Relaxed crystal structures

Na8SnSb4 (Fd-3m), relaxed in r2SCAN+rVV10:
{"group": "Fd-3m", "origin": 2, "cell": {"a": 14.717}, "sites": [["Na", "16c", 0, 0, 0], ["Na", "48f", 0.3963, 0.125, 0.125], ["Sn", "8a", 0.125, 0.125, 0.125], ["Sb", "32e", 0.2366, 0.2366, 0.2366]]}
